Relaxed surfaces of Ce2Co15Ga2 (R-3m)

Miller indices refer to the conventional cell with roughly a = 8.4 Å, c = 12.3 Å. A slab's termination, or an adsorbate's site, needn't be the most stable one. Unless it was free, the lattice is the bulk crystal's, which may come from another functional.

A (11-20) slab (6 Ce, 45 Co and 6 Ga atoms, net moment 67.4 μB), relaxed in r2SCAN with the first 19 atoms held:
57
Lattice="6.328 0 0 1.6187 9.3654 0 0 0 26.9265" pbc="T T F"
Co 1.199 1.38 11.969
Ce 4.32 1.362 11.969
Ga 6.298 3.693 11.969
Co 3.973 4.683 11.969
Ga 1.649 5.672 11.969
Ce 3.627 8.003 11.969
Co 6.748 7.985 11.969
Co 2.38 3.35 13.158
Co 5.566 6.016 13.158
Co 0 0 13.768
Co 2.394 0.941 14.04
Co 5.553 8.425 14.04
Co 0.405 2.341 14.058
Co 4.743 3.742 14.076
Co 3.203 5.623 14.076
Co 1.214 7.024 14.058
Co 0.809 4.683 14.348
Co 4.757 1.333 14.958
Co 3.19 8.032 14.958
Ga 0.812 0.993 7.793
Ce 2.905 3.193 7.826
Ce 5.041 6.172 7.826
Ga 7.135 8.372 7.793
Co 3.164 0 7.886
Co 6.05 3.329 7.954
Co 1.896 6.036 7.954
Co 4.811 1.287 8.866
Co 3.136 8.079 8.866
Co 0.809 4.683 9.554
Co 4.736 3.754 9.841
Co 3.211 5.612 9.841
Co 2.388 0.95 9.882
Co 0.399 2.313 9.924
Co 1.22 7.052 9.924
Co 5.559 8.415 9.882
Co 0 0 10.217
Co 2.372 3.355 10.777
Co 5.575 6.01 10.777
Co 3.164 0 16.113
Ga 0.833 0.965 16.117
Ce 2.759 3.317 16.093
Co 5.924 3.254 16.141
Ce 5.188 6.048 16.093
Co 2.023 6.111 16.141
Ga 7.113 8.401 16.117
Co 4.615 1.494 17.542
Co 3.331 7.871 17.542
Co 0.809 4.683 18.074
Co 2.327 0.833 18.208
Co 0.453 2.366 18.217
Co 4.905 3.865 18.248
Co 3.042 5.501 18.248
Co 7.494 6.999 18.217
Co 5.62 8.533 18.208
Co 0 0 18.303
Co 2.715 3.12 18.795
Co 5.232 6.245 18.795

A (01-12) slab (6 Ce, 45 Co and 6 Ga atoms, net moment 67.4 μB), relaxed in r2SCAN with the first 19 atoms held:
57
Lattice="6.328 0 0 0 8.3573 0 0 0 28.6668" pbc="T T F"
Co 5.114 2.089 12.473
Co 5.114 6.268 12.473
Co 5.908 4.179 13.434
Co 3.138 1.189 13.481
Ce 2.701 4.179 13.452
Co 3.138 7.168 13.481
Ga 5.549 0 13.825
Co 0.775 2.108 13.873
Co 0.775 6.25 13.873
Co 1.545 0 14.814
Co 4.709 2.379 14.814
Co 4.709 5.978 14.814
Ga 3.87 0 15.803
Co 2.315 2.108 15.755
Co 2.315 6.25 15.755
Co 6.28 1.189 16.147
Co 6.28 7.168 16.147
Ce 0.389 4.179 16.176
Co 3.511 4.179 16.194
Co 5.865 1.938 7.882
Co 5.865 6.42 7.882
Ce 3.343 0 8.551
Co 0.227 0 8.904
Co 3.949 2.987 8.871
Ga 0.072 4.179 8.898
Co 3.949 5.37 8.871
Co 1.559 2.076 9.209
Co 1.559 6.281 9.209
Co 2.313 4.179 10.104
Co 5.494 1.79 10.161
Co 5.494 6.567 10.161
Co 3.116 2.064 11.052
Ga 4.711 4.179 11.085
Co 3.116 6.293 11.052
Ce 1.241 0 11.545
Co 4.338 0 11.454
Co 0.755 2.996 11.462
Co 0.755 5.362 11.462
Co 4.31 2.084 17.151
Co 4.31 6.273 17.151
Ce 1.839 0 18.061
Co 2.353 3.013 18.136
Co 2.353 5.344 18.136
Co 5.075 0 18.2
Ga 4.729 4.179 18.493
Co 6.288 2.076 18.571
Co 6.288 6.281 18.571
Co 3.952 1.873 19.549
Co 0.805 4.179 19.549
Co 3.952 6.484 19.549
Co 1.698 2.121 20.29
Co 1.698 6.237 20.29
Co 2.892 0 20.419
Co 5.522 2.99 20.705
Ga 3.146 4.179 20.689
Co 5.522 5.367 20.705
Ce 5.903 0 20.998

A (10-11) slab (8 Ce, 60 Co and 8 Ga atoms, net moment 90.2 μB), relaxed in r2SCAN with the first 28 atoms held:
76
Lattice="8.3573 0 0 0 9.5042 0 0 0 28.0511" pbc="T T F"
Co 0 1.617 11.854
Co 4.179 6.369 11.854
Co 2.108 0.821 12.773
Co 6.25 0.821 12.773
Ce 4.179 3.156 12.761
Co 2.071 5.573 12.773
Co 6.286 5.573 12.773
Ce 0 7.908 12.761
Co 1.189 3.201 13.197
Co 7.168 3.201 13.197
Co 2.989 7.954 13.197
Co 5.368 7.954 13.197
Co 4.179 0.591 14.026
Co 0 5.344 14.026
Ga 0 1.037 14.313
Ga 4.179 5.79 14.313
Co 2.379 2.155 14.972
Co 5.978 2.155 14.972
Co 2.089 4.532 14.972
Co 6.268 4.532 14.972
Co 1.8 6.908 14.972
Co 6.558 6.908 14.972
Co 2.089 9.284 14.972
Co 6.268 9.284 14.972
Ga 0 3.273 15.631
Ga 4.179 8.026 15.631
Co 4.179 3.72 15.918
Co 0 8.472 15.918
Ga 4.179 4.584 8.136
Ga 0 9.352 8.117
Co 4.179 0.104 8.271
Co 2.164 1.185 8.76
Co 6.194 1.185 8.76
Co 2.049 3.544 8.791
Co 6.308 3.544 8.791
Co 1.884 5.94 8.809
Co 6.473 5.94 8.809
Co 2.145 8.351 8.813
Co 6.212 8.351 8.813
Ga 4.179 6.997 9.245
Ga 0 2.23 9.291
Co 4.179 2.484 9.486
Co 0 7.388 9.592
Co 2.99 4.767 10.54
Co 5.367 4.767 10.54
Co 1.173 0.019 10.571
Co 7.184 0.019 10.571
Co 2.09 2.429 10.921
Co 6.267 2.429 10.921
Ce 0 4.844 10.919
Co 2.1 7.143 10.917
Co 6.258 7.143 10.917
Ce 4.179 0.05 11.001
Co 1.195 1.029 16.92
Co 7.163 1.029 16.92
Co 2.947 5.785 16.87
Co 5.411 5.785 16.87
Ce 4.179 1.203 17.026
Co 2.095 3.38 17.055
Co 6.262 3.38 17.055
Co 2.095 8.196 17.114
Co 6.262 8.196 17.114
Ce 0 5.91 17.159
Co 4.179 7.44 18.168
Co 0 2.899 18.267
Co 2.063 1.935 18.961
Co 6.294 1.935 18.961
Co 2.046 6.816 19.009
Co 6.311 6.816 19.009
Co 2.963 9.307 19.025
Co 5.395 9.307 19.025
Co 1.853 4.45 19.071
Co 6.504 4.45 19.071
Ce 4.179 4.431 19.384
Ce 0 9.142 19.38
Co 0 5.807 19.811

A (0001) slab (6 Ce, 45 Co and 6 Ga atoms, net moment 67.1 μB), relaxed in r2SCAN with the first 19 atoms held:
57
Lattice="8.3573 0 0 -4.1786 7.2376 0 0 0 26.8251" pbc="T T F"
Ga 0 4.825 11.884
Co 2.071 1.196 12.414
Co 6.286 1.196 12.414
Co 4.179 4.846 12.414
Co 4.179 0 12.634
Co -2.089 3.619 12.634
Co 2.089 3.619 12.634
Co 0 2.391 12.853
Co -2.108 6.042 12.853
Co 2.108 6.042 12.853
Ga 4.179 2.413 13.383
Ce 0 0 14.42
Co 2.989 0.352 14.681
Co 5.368 0.352 14.681
Co 1.8 2.413 14.681
Co 6.558 2.413 14.681
Co 2.989 4.473 14.681
Co 5.368 4.473 14.681
Ce 0 4.825 14.941
Ga 0 0 7.786
Ga 0 4.825 7.827
Co 0 2.412 8.565
Co -2.066 3.632 8.588
Co 2.066 3.632 8.588
Co -2.09 6.032 8.565
Co 2.09 6.032 8.565
Co 0 7.211 8.588
Co 1.994 1.151 8.903
Co 6.364 1.151 8.903
Co 4.179 4.936 8.903
Ce 4.179 2.413 10.375
Co -1.163 2.767 10.606
Co 1.163 2.767 10.606
Co -2.364 4.846 10.606
Co 2.364 4.846 10.606
Co -1.2 6.861 10.606
Co 1.2 6.861 10.606
Ce 0 0 10.842
Ga 4.179 2.413 15.984
Co 0 2.476 16.493
Co -2.035 6 16.493
Co 2.035 6 16.493
Co 2.054 1.186 16.707
Co 6.303 1.186 16.707
Co 4.179 4.866 16.707
Co -2.079 3.624 16.926
Co 2.079 3.624 16.926
Co 0 7.226 16.926
Ga 0 0 17.937
Co -1.227 2.172 18.631
Co 1.227 2.172 18.631
Co -2.912 5.089 18.631
Co 2.912 5.089 18.631
Co -1.684 7.215 18.631
Co 1.684 7.215 18.631
Ce 0 4.825 18.804
Ce 4.179 2.413 19.088

A (01-11) slab (10 Ce, 75 Co and 10 Ga atoms, net moment 112.5 μB), relaxed in r2SCAN with the first 34 atoms held:
95
Lattice="8.3573 0 0 -4.1786 14.2563 0 0 0 26.7335" pbc="T T F"
Co 2.071 4.873 11.39
Co 6.286 4.873 11.39
Ce 4.179 12.031 11.42
Co -1.189 11.628 11.592
Co 1.189 11.628 11.592
Ga 4.179 3.421 11.947
Co 0 3.888 12.198
Co 0 13.57 12.328
Co 4.179 8.996 12.457
Ga 0 9.464 12.708
Co 2.989 1.257 13.063
Co 5.368 1.257 13.063
Ce 0 0.854 13.235
Co -2.108 8.012 13.265
Co 2.108 8.012 13.265
Co 2.089 3.454 13.367
Co 6.268 3.454 13.367
Co -2.379 10.582 13.367
Co 2.379 10.582 13.367
Ce 4.179 6.054 13.499
Co -2.108 13.152 13.469
Co 2.108 13.152 13.469
Co -1.189 5.651 13.67
Co 1.189 5.651 13.67
Ga 0 11.7 14.026
Co 4.179 12.168 14.276
Co 0 7.594 14.406
Co 4.179 3.019 14.536
Ga 0 3.487 14.786
Co -1.189 9.536 15.142
Co 1.189 9.536 15.142
Co 2.108 2.035 15.343
Co 6.25 2.035 15.343
Ce 4.179 9.133 15.313
Ga 0.025 0.512 8.015
Co -0.008 6.759 8.369
Ce -0.019 12.674 8.951
Ce 0.009 3.627 9.096
Co 2.045 1.205 9.238
Co 6.346 1.205 9.229
Co 2.87 13.091 9.248
Co 2.049 5.885 9.283
Co 6.305 5.9 9.276
Co -1.506 8.409 9.255
Co 1.496 8.393 9.258
Co -2.814 13.102 9.252
Co -2.379 10.841 9.402
Co 2.347 10.845 9.425
Co 3.008 3.41 9.621
Co 5.358 3.415 9.614
Ga 4.168 9.152 9.763
Co -0.002 9.99 10.136
Co 4.185 5.357 10.27
Co 0.004 0.811 10.474
Ga 4.19 1.203 10.476
Co 2.988 7.265 10.971
Co 5.366 7.279 10.963
Ce -0.006 6.835 11.15
Co -2.026 14.073 11.191
Co 2.033 14.067 11.176
Co 1.759 2.321 11.294
Co 6.591 2.32 11.292
Co -2.112 9.445 11.283
Co 2.103 9.437 11.289
Co 2.441 4.58 15.436
Co 5.919 4.578 15.439
Co -2.106 11.757 15.425
Co 2.107 11.757 15.428
Co -2.019 7.061 15.511
Co 2.029 7.074 15.508
Ce 4.179 0.09 15.591
Co -2.995 13.89 15.827
Co 2.996 13.892 15.826
Ga 0.009 5.692 16.269
Co 4.183 6.173 16.278
Co 0.001 1.567 16.46
Co 0.005 11.198 16.592
Ga 4.186 11.984 17.039
Co 1.181 3.516 17.119
Co 7.185 3.519 17.117
Co -2.207 10.39 17.325
Co 2.24 10.382 17.315
Co 2.137 1.084 17.477
Co 6.223 1.085 17.476
Co 2.166 5.707 17.502
Co 6.211 5.711 17.504
Co 2.628 8.09 17.491
Co 5.738 8.091 17.475
Co -1.504 12.812 17.47
Co 1.508 12.81 17.471
Ce 4.183 3.352 17.659
Ce 0.006 8.439 17.841
Co 4.18 0.199 18.368
Co 4.193 9.636 18.39
Ga 4.188 6.642 18.702

A (12-32) slab (10 Ce, 75 Co and 10 Ga atoms, net moment 111.9 μB), relaxed in r2SCAN with the first 35 atoms held:
95
Lattice="9.5042 0 0 1.0777 10.4272 0 0 0 27.9373" pbc="T T F"
Co 4.495 4.074 11.784
Co 9.247 4.103 11.762
Ga 4.712 6.684 11.758
Co 8.458 0.108 11.921
Co 0.539 1.864 12.286
Co 2.124 3.621 12.651
Ga 6.948 7.472 12.814
Co 2.412 10.053 12.81
Co 7.165 10.082 12.788
Ce 6.83 2.407 13.013
Co 2.642 7.644 13.044
Co 4.784 9.093 12.997
Co 1.078 5.636 13.362
Co 3.454 5.403 13.535
Co 8.206 5.403 13.535
Co 5.83 5.171 13.708
Co 4.266 3.163 14.026
Co 2.124 1.714 14.073
Ce 9.581 8.4 14.058
Co 9.247 0.725 14.283
Co 4.495 0.754 14.261
Ga 9.464 3.335 14.257
Co 4.784 7.186 14.42
Co 6.369 8.943 14.785
Co 6.876 0.272 15.15
Ga 2.196 4.123 15.313
Co 2.412 6.733 15.287
Co 7.165 6.704 15.309
Co 7.394 4.295 15.543
Co 9.536 5.744 15.496
Ce 3.156 9.485 15.512
Co 5.83 2.286 15.861
Co 3.454 2.054 16.034
Co 8.206 2.054 16.034
Co 1.078 1.822 16.207
Ga 5.607 3.5 7.882
Co 5.94 6.188 7.939
Co 3.787 5.236 8.038
Ce 6.749 9.042 7.976
Co 1.85 6.541 8.108
Co 1.822 3.962 8.226
Co 9.647 1.861 8.501
Co 2.475 1.616 8.579
Co 7.176 1.711 8.554
Ce 8.464 4.777 8.872
Co 2.166 8.698 9.006
Ga 9.517 10.046 9.016
Co 4.818 1.223 9.056
Co 4.274 9.912 9.121
Co 4.287 7.405 9.152
Co 9.495 7.536 9.296
Co 3.719 3.343 9.531
Co 5.281 5.163 9.848
Co 6.843 6.96 10.056
Ga 1.067 0.386 10.345
Co 1.323 2.966 10.288
Co 6.168 2.979 10.352
Co 6.483 0.539 10.522
Co 8.465 2.077 10.503
Ce 2.052 5.767 10.606
Co 5.81 9.076 10.766
Co 8.207 8.726 10.969
Co 3.443 8.734 11.058
Co 1.07 8.561 11.192
Co 8.965 6.503 11.485
Ce 3.703 1.308 11.633
Co 6.9 5.058 11.566
Ce 4.843 5.095 16.48
Co 7.996 8.757 16.542
Co 10.074 10.256 16.567
Ga 4.813 0.046 16.744
Co 10.297 7.802 16.729
Co 5.624 7.854 16.789
Co 9.519 3.822 16.936
Co 1.634 5.616 17.257
Co 3.237 7.329 17.646
Co 7.016 3.4 17.704
Co 2.288 3.296 17.766
Ga 7.161 0.784 18.034
Co 2.697 0.883 18.016
Co 4.554 2.644 18.116
Ce 8.062 6.055 18.18
Co 2.188 9.421 18.184
Co 9.317 9.012 18.484
Co 6.867 8.945 18.578
Co 4.501 9.138 18.56
Co 3.355 5.166 18.852
Co 5.198 6.895 18.903
Co 8.769 2.863 19.135
Co 4.777 0.594 19.207
Co 5.548 4.533 19.21
Co 0.941 4.625 19.222
Ga 1.357 7.185 19.216
Ce 0.595 1.38 19.438
Co 6.366 2.384 19.685

A (01-15) slab (10 Ce, 75 Co and 10 Ga atoms, net moment 111.3 μB), relaxed in r2SCAN with the first 34 atoms held:
95
Lattice="8.3573 0 0 4.1786 12.7386 0 0 0 27.1451" pbc="T T F"
Ce 8.357 8.433 11.808
Co 2.108 2.067 11.851
Co 6.25 2.067 11.851
Co 4.179 3.34 11.881
Co 2.989 8.85 11.941
Co 5.368 8.85 11.941
Co 8.357 1.005 12.442
Ga 8.357 3.531 12.377
Ga 4.179 11.218 12.508
Co 7.168 5.899 12.943
Co 9.547 5.899 12.943
Co 8.357 11.409 13.003
Co 6.286 12.682 13.034
Co 10.428 12.682 13.034
Ce 4.179 6.316 13.076
Co 2.379 3.948 13.605
Co 5.978 3.948 13.605
Co 6.268 10.317 13.605
Co 10.447 10.317 13.605
Ce 4.179 1.579 14.134
Co 6.25 7.952 14.177
Co 10.465 7.952 14.177
Co 4.179 9.225 14.207
Co 1.189 1.997 14.268
Co 7.168 1.997 14.268
Ga 8.357 9.415 14.703
Ga 8.357 4.365 14.834
Co 8.357 6.89 14.769
Co 4.179 4.555 15.33
Co 7.168 11.783 15.269
Co 9.547 11.783 15.269
Co 2.108 5.828 15.36
Co 6.25 5.828 15.36
Ce 4.179 12.201 15.403
Ga 8.357 12.159 7.859
Co 4.177 1.975 7.958
Ce 8.362 7.724 8.252
Co 2.937 7.063 8.502
Co 5.419 7.068 8.502
Ga 4.18 9.763 8.624
Co 4.18 12.274 8.7
Co 2.271 0.887 8.823
Co 6.083 0.886 8.816
Co 6.271 11.224 8.94
Co 10.448 11.224 8.94
Co 1.693 5.104 9.106
Co 6.664 5.112 9.107
Ce 8.348 2.596 9.331
Co 8.36 10.264 9.474
Co 2.965 3.058 9.561
Co 5.403 3.059 9.558
Co 6.297 8.974 9.611
Co 10.421 8.972 9.612
Ga 4.179 5.245 9.838
Co 4.18 7.82 10.258
Co 8.358 5.533 10.697
Co 5.365 12.721 10.681
Co 11.353 12.727 10.679
Ce 4.181 0.39 10.791
Co 6.333 6.846 10.761
Co 10.388 6.844 10.761
Co 2.12 4.428 11.29
Co 6.235 4.431 11.293
Co 6.517 10.805 11.275
Co 10.198 10.805 11.274
Co 2.126 3.456 15.93
Co 6.232 3.456 15.931
Co 6.058 9.823 15.937
Co 10.657 9.823 15.937
Ce 4.178 7.562 16.369
Co 2.039 1.054 16.479
Co 6.318 1.054 16.479
Co 8.357 2.35 16.5
Co 7.161 7.862 16.565
Co 9.553 7.861 16.565
Co 4.178 0.07 16.952
Ga 4.178 2.637 17.465
Co 3.024 4.855 17.578
Co 5.332 4.854 17.578
Co 4.178 10.397 17.631
Co 6.258 11.634 17.594
Co 10.456 11.634 17.594
Ce 8.357 5.261 17.878
Co 1.673 2.774 18.116
Co 6.683 2.774 18.117
Co 2.384 6.938 18.347
Co 5.973 6.938 18.346
Co 6.274 9.388 18.268
Co 10.44 9.388 18.268
Co 8.357 8.353 18.526
Ga 8.357 10.871 18.629
Co 2.939 0.777 18.73
Co 5.418 0.777 18.73
Ce 8.357 0.124 18.971
Ga 4.179 8.545 19.283

A (11-23) slab (8 Ce, 60 Co and 8 Ga atoms, net moment 91.1 μB), relaxed in r2SCAN with the first 27 atoms held:
76
Lattice="6.328 0 0 -0.8093 13.382 0 0 0 27.6831" pbc="T T F"
Co 1.585 3.249 12.236
Ce 1.199 9.944 12.193
Co 4.32 9.95 12.21
Co 2.355 5.553 12.379
Co 5.114 12.244 12.379
Co 0.389 1.156 12.549
Co 3.125 7.857 12.523
Ce 3.511 1.162 12.565
Co 5.519 3.325 13.212
Co 0.762 7.134 13.212
Ga 4.679 5.899 13.306
Co 3.138 11.754 13.639
Co 0.775 12.751 13.685
Co 5.114 8.33 13.842
Co 3.125 3.908 13.998
Co 0.762 4.905 14.044
Ga 5.549 10.76 14.377
Co 3.138 9.525 14.471
Co 4.709 13.335 14.471
Ce 1.199 2.115 15.118
Co 4.32 2.122 15.134
Co 0.775 8.802 15.16
Co 5.114 4.415 15.304
Co 1.545 11.106 15.304
Co 3.125 0.028 15.447
Ce 2.701 6.715 15.49
Co 5.908 6.709 15.473
Co 4.681 0.786 7.946
Co 2.218 1.637 8.037
Ga -0.061 12.988 8.338
Co -0.048 2.276 8.716
Co 3.922 11.91 8.741
Ce 2.041 4.563 9.121
Co 3.102 -0.001 9.437
Co 5.059 4.457 9.393
Co 1.431 11.2 9.429
Co -0.359 6.726 9.521
Ce 3.431 8.837 9.481
Co 3.91 2.38 9.577
Co 0.173 9.094 9.82
Co 5.49 11.169 10.209
Co 1.591 1.672 10.33
Ga 5.503 0.374 10.396
Co 3.972 6.183 10.719
Co 1.523 7.2 10.779
Co 5.929 2.791 10.933
Co 3.132 11.723 11.048
Co 0.707 12.792 11.103
Co 3.895 3.931 11.54
Ga 0.065 5.18 11.484
Co 5.484 7.792 11.561
Co 4.745 8.84 16.138
Co 0.005 12.73 16.148
Ga 3.834 11.473 16.206
Co 3.154 3.916 16.563
Co 0.791 4.948 16.614
Co 5.105 0.504 16.754
Co 2.369 9.464 16.921
Co -0.07 10.471 16.947
Co 3.114 1.635 17.35
Ga 5.515 2.947 17.301
Co 4.706 5.547 17.352
Co 3.626 7.665 17.983
Co 0.792 0.918 18.116
Co 1.597 3.306 18.227
Ce 0.478 7.783 18.231
Co 4.319 9.927 18.178
Co 5.16 12.221 18.263
Co 2.337 5.546 18.389
Ce 1.882 12.087 18.58
Co -0.069 4.83 18.947
Co 4.758 1.067 18.97
Ga 3.922 3.652 19.404
Co 2.466 1.64 19.633
Co 4.343 6.138 19.557
Co 0.047 2.546 19.734

A (10-14) slab (8 Ce, 60 Co and 8 Ga atoms, net moment 90.4 μB), relaxed in r2SCAN with the first 30 atoms held:
76
Lattice="8.3573 0 0 0 10.4827 0 0 0 26.3476" pbc="T T F"
Co 2.071 1.212 11.147
Co 6.286 1.212 11.147
Co 1.189 5.743 11.687
Co 7.168 5.743 11.687
Co 0 0.283 12.018
Ce 4.179 5.521 12.064
Ga 0 8.147 12.077
Co 2.089 9.55 12.295
Co 6.268 9.55 12.295
Ga 4.179 0.47 12.514
Ce 0 3.096 12.527
Co 4.179 8.334 12.573
Co 2.989 2.874 12.904
Co 5.368 2.874 12.904
Co 2.108 7.405 13.443
Co 6.25 7.405 13.443
Co 1.8 0.977 13.709
Co 6.558 0.977 13.709
Co 0 6.219 13.709
Co 2.108 5.032 13.974
Co 6.25 5.032 13.974
Co 2.989 9.563 14.513
Co 5.368 9.563 14.513
Co 4.179 4.103 14.844
Ga 4.179 1.484 14.903
Ce 0 9.341 14.891
Co 2.089 2.887 15.122
Co 6.268 2.887 15.122
Ga 0 4.29 15.341
Ce 4.179 6.916 15.354
Co 1.482 3.884 8.23
Co 6.875 3.884 8.23
Ga 0 6.52 8.236
Co 0 9.055 8.163
Co 2.025 0.146 8.305
Co 6.332 0.146 8.305
Co 2.038 7.981 8.603
Co 6.32 7.981 8.603
Co 2.976 2.191 8.85
Co 5.381 2.191 8.85
Ga 4.179 4.416 8.912
Ce 0 1.698 9.19
Co 2.115 5.778 9.45
Co 6.243 5.778 9.45
Co 4.179 6.963 9.498
Ce 4.179 9.873 9.705
Co 0 4.689 9.871
Co 1.162 9.543 10.147
Co 7.195 9.543 10.147
Co 2.093 3.633 10.674
Co 6.264 3.633 10.674
Co 4.179 2.454 10.874
Co 2.344 7.632 10.935
Co 6.014 7.632 10.935
Co 0 1.602 15.396
Co 1.191 6.648 15.692
Co 7.166 6.648 15.692
Co 2.059 0.737 16.288
Co 6.298 0.737 16.288
Co 4.179 9.988 16.5
Co 2.265 4.731 16.61
Co 6.093 4.731 16.61
Co 2.068 8.857 16.901
Co 6.289 8.857 16.901
Co 1.165 2.741 17.295
Co 7.192 2.741 17.295
Co 0 7.803 17.415
Co 4.179 5.624 17.628
Ce 4.179 2.722 17.802
Ga 0 5.15 17.918
Co 2.088 6.718 17.863
Co 6.269 6.718 17.863
Ce 0 0.097 18.306
Ga 4.179 8.176 18.329
Co 2.988 0.027 18.395
Co 5.369 0.027 18.395

A (10-10) slab (10 Ce, 75 Co and 10 Ga atoms, net moment 113.9 μB), relaxed in r2SCAN:
95
Lattice="8.3573 0 0 0 12.2825 0 0 0 27.6639" pbc="T T F"
Co 6.395 2.093 7.992
Co 6.401 5.944 8
Co 6.32 10.341 7.988
Ce 4.029 0.116 8.877
Ga 4.216 6.905 8.95
Ga 4.168 9.383 8.921
Ce 4.124 3.882 8.954
Co 1.445 8.227 9.037
Co 6.996 8.208 9.026
Co 0.038 10.173 9.016
Co 7.077 0.008 9.085
Co 0.054 2.013 9.067
Co 0.044 6.253 9.068
Co 7.144 4.08 9.321
Co 1.194 12.253 9.279
Co 1.128 4.087 9.484
Co 2.142 6.117 10.117
Co 2.144 10.314 10.095
Co 2.082 1.97 10.195
Co 6.213 1.966 10.227
Co 6.206 10.313 10.235
Co 6.263 6.165 10.253
Co 3.002 8.157 10.925
Co 5.397 8.18 11.053
Co 4.138 2.255 11.376
Co 2.444 4.125 11.424
Co 5.904 4.119 11.421
Co 4.162 5.912 11.412
Co 4.126 10.224 11.399
Co 5.413 0.013 11.523
Ga 8.331 2.829 11.461
Ga 0.013 5.394 11.456
Ce 0.054 8.426 11.472
Co 2.933 0.024 11.578
Ce 0.002 12.075 11.679
Co 2.127 6.355 12.619
Co 2.083 10.05 12.606
Co 6.241 10.076 12.623
Co 2.103 2.063 12.653
Co 6.228 2.057 12.651
Co 6.251 6.346 12.652
Co 1.205 4.114 13.467
Co 7.13 4.122 13.496
Ce 4.157 7.955 13.716
Co 1.912 0 13.832
Co 6.403 0 13.832
Ga 4.154 1.274 13.836
Co 8.353 1.912 13.834
Co 0.032 6.141 13.832
Co 8.353 10.371 13.83
Ga 4.154 11.008 13.828
Ce 4.157 4.328 13.948
Co 1.205 8.169 14.197
Co 7.13 8.161 14.168
Co 6.241 2.206 15.041
Co 2.127 5.928 15.045
Co 6.251 5.936 15.012
Co 2.103 10.219 15.01
Co 6.228 10.226 15.012
Co 2.083 2.233 15.058
Ce 0.002 0.208 15.985
Co 2.933 12.259 16.086
Co 5.413 12.27 16.141
Ce 0.054 3.856 16.192
Ga 0.013 6.888 16.208
Co 2.444 8.158 16.24
Co 5.904 8.164 16.243
Ga 8.331 9.453 16.203
Co 4.126 2.059 16.265
Co 4.162 6.371 16.252
Co 4.138 10.028 16.288
Co 5.397 4.102 16.611
Co 3.002 4.126 16.739
Co 6.206 1.969 17.429
Co 6.263 6.118 17.411
Co 6.213 10.316 17.437
Co 2.142 6.165 17.547
Co 2.082 10.312 17.469
Co 2.144 1.969 17.569
Co 1.128 8.196 18.179
Co 7.144 8.203 18.343
Co 1.194 0.03 18.385
Co 0.038 2.109 18.648
Co 1.445 4.056 18.627
Co 6.996 4.075 18.638
Co 0.044 6.03 18.595
Co 0.054 10.27 18.597
Co 7.077 12.275 18.579
Ga 4.168 2.899 18.743
Ga 4.216 5.377 18.714
Ce 4.124 8.401 18.71
Ce 4.029 12.166 18.787
Co 6.32 1.942 19.676
Co 6.401 6.338 19.664
Co 6.395 10.189 19.672

A (21-31) slab (8 Ce, 60 Co and 8 Ga atoms, net moment 91.7 μB), relaxed in r2SCAN with the first 28 atoms held:
76
Lattice="6.328 0 0 2.428 14.6564 0 0 0 26.0755" pbc="T T F"
Co 7.185 13.89 11.035
Co 0.809 2.619 11.405
Co 3.203 3.598 11.413
Ga 7.916 11.325 11.513
Co 1.214 4.945 11.795
Co 5.592 12.274 11.795
Ga 3.268 13.222 12.077
Co 5.553 6.293 12.177
Co 1.619 7.272 12.185
Co 3.999 10.657 12.555
Ce 2.817 0.8 12.742
Co 5.939 0.783 12.737
Co 4.013 8.097 12.713
Co 3.19 5.655 12.945
Co 2.023 9.434 13.13
Co 7.185 13.212 13.315
Co 2.008 3.428 13.524
Ce 5.129 3.412 13.519
Co 6.362 10.771 13.547
Co 6.376 8.211 13.705
Co 2.428 11.595 14.075
Co 4.822 12.574 14.084
Ga 7.107 5.646 14.183
Co 4.783 6.594 14.465
Co 2.833 13.922 14.465
Ga 2.458 7.542 14.747
Co 4.743 0.614 14.847
Co 0.809 1.592 14.855
Co 1.292 6.309 7.982
Ce 6.692 14.595 8.189
Co 1.182 0.144 8.401
Co 5.663 7.637 8.394
Co 6.056 10.084 8.371
Co 5.706 4.927 8.493
Co 3.861 9.23 8.719
Ga 6.232 2.339 8.788
Co 1.587 8.433 8.805
Co 1.993 10.692 9.093
Co 3.991 3.291 9.156
Ga 1.673 4.16 9.34
Co 6.463 12.054 9.537
Co 2.481 12.96 9.547
Co 2.32 1.733 9.732
Co 4.175 11.308 9.996
Co 4.844 13.742 10.048
Ce 3.576 6.439 10.071
Co 6.749 6.39 10.09
Co 0.378 0.478 10.51
Co 5.534 4.208 10.695
Co 4.706 1.761 10.848
Ce 5.939 9.111 10.919
Co 2.855 9.178 10.862
Co 3.173 4.962 15.226
Ce 4.476 9.756 15.267
Co 3.227 2.434 15.418
Co 7.543 9.703 15.392
Co 4.821 14.645 15.572
Co 1.226 3.731 15.762
Co 5.542 5.143 16.225
Ce 6.772 12.432 16.192
Co 6.214 7.57 16.254
Co 3.586 12.549 16.282
Co 5.614 2.468 16.527
Co 1.578 5.923 16.718
Co 3.912 6.81 16.723
Ga 6.277 0.044 16.897
Co 3.947 0.895 17.104
Co 2.086 8.223 17.166
Co 2.63 10.528 17.207
Ga 1.69 1.871 17.472
Co 6.574 9.661 17.524
Co 4.366 8.833 17.806
Co 4.664 13.901 17.795
Co 6.762 4.071 17.873
Co 4.755 11.309 17.875
Ce 3.689 4.237 18.049
